Relaxed point defects in YCu3Ti4O12 (Im-3)

Each is one defect in a periodic cell, named by the atoms that it adds and removes. Nearby atoms may have rearranged, and its site needn't be the most stable one. Unless it was free, the lattice is the bulk crystal's, which may come from another functional.

One O vacancy (Cu12O47Ti16Y4, net moment 6 μB), relaxed in r2SCAN+U:
79
Lattice="7.4184 7.4184 0 0 -7.4184 7.4184 7.4184 0 -7.4184" pbc="T T T"
O 11.203 2.446 -5.927
O 11.15 5.078 -5.866
Ti 9.52 1.907 -5.616
Ti 12.988 5.596 -5.547
O 7.418 -1.12 -5.264
O 8.944 3.67 -5.056
O 13.373 3.737 -5.021
Cu 7.418 0.099 -3.767
Cu 7.418 -3.692 -3.677
Cu 3.709 0 -3.698
Cu 11.127 0 -3.698
O 9.799 1.523 -3.748
O 12.456 1.547 -3.71
Cu 7.418 3.663 -3.727
O 9.804 5.89 -3.702
O 12.464 5.885 -3.693
Y 11.181 3.759 -3.639
O 8.957 3.708 -2.39
O 13.33 3.707 -2.374
O 7.418 1.346 -2.24
O 7.418 -1.345 -2.11
Ti 5.569 1.856 -1.858
Ti 9.268 1.856 -1.858
Ti 9.285 5.545 -1.861
Ti 5.592 -1.834 -1.842
Ti 9.245 -1.834 -1.842
Ti 12.978 1.841 -1.841
O 11.133 5.049 -1.551
O 11.132 2.382 -1.548
O 2.17 -0.001 -1.319
O 5.256 0.005 -1.313
O 9.581 0.005 -1.313
O 12.666 -0.001 -1.319
Cu 7.418 -3.721 0.039
O 6.097 -2.208 0.023
O 8.739 -2.208 0.023
Cu 3.718 -0.019 0.001
Y 7.418 -0.028 -0.01
Cu 11.119 -0.019 0.001
O 6.118 2.188 -0.002
O 8.718 2.188 -0.002
Cu 7.418 3.714 0.006
Cu 11.083 3.769 -0.03
O 6.104 5.231 0.013
O 8.732 5.231 0.013
O 6.14 -5.258 0.056
O 8.697 -5.258 0.056
O 2.159 0.045 1.335
O 5.258 0.013 1.336
O 9.579 0.013 1.336
O 12.677 0.045 1.335
O 3.634 -4.973 1.491
O 3.687 -2.34 1.552
Ti 5.317 -5.511 1.803
Ti 5.561 -1.861 1.867
Ti 9.275 -1.861 1.867
Ti 1.848 -1.823 1.872
Ti 5.629 1.845 1.877
Ti 9.207 1.845 1.877
O 7.418 -1.339 2.205
O 7.418 1.308 2.228
O 1.463 -3.681 2.397
O 5.893 -3.748 2.363
O 2.38 -5.871 3.709
O 5.038 -5.895 3.67
O 2.373 -1.534 3.725
O 5.033 -1.529 3.716
Cu 7.418 -0.032 3.736
Y 3.655 -3.659 3.779
O 1.507 -3.711 5.044
O 5.88 -3.711 5.029
O 7.418 1.321 5.236
O 7.418 -1.329 5.26
Ti 1.859 -5.577 5.578
Ti 5.552 -1.873 5.558
O 3.705 -5.037 5.871
O 3.704 -2.37 5.867
Y 7.418 -0.074 7.316
Cu 3.753 -3.65 7.389
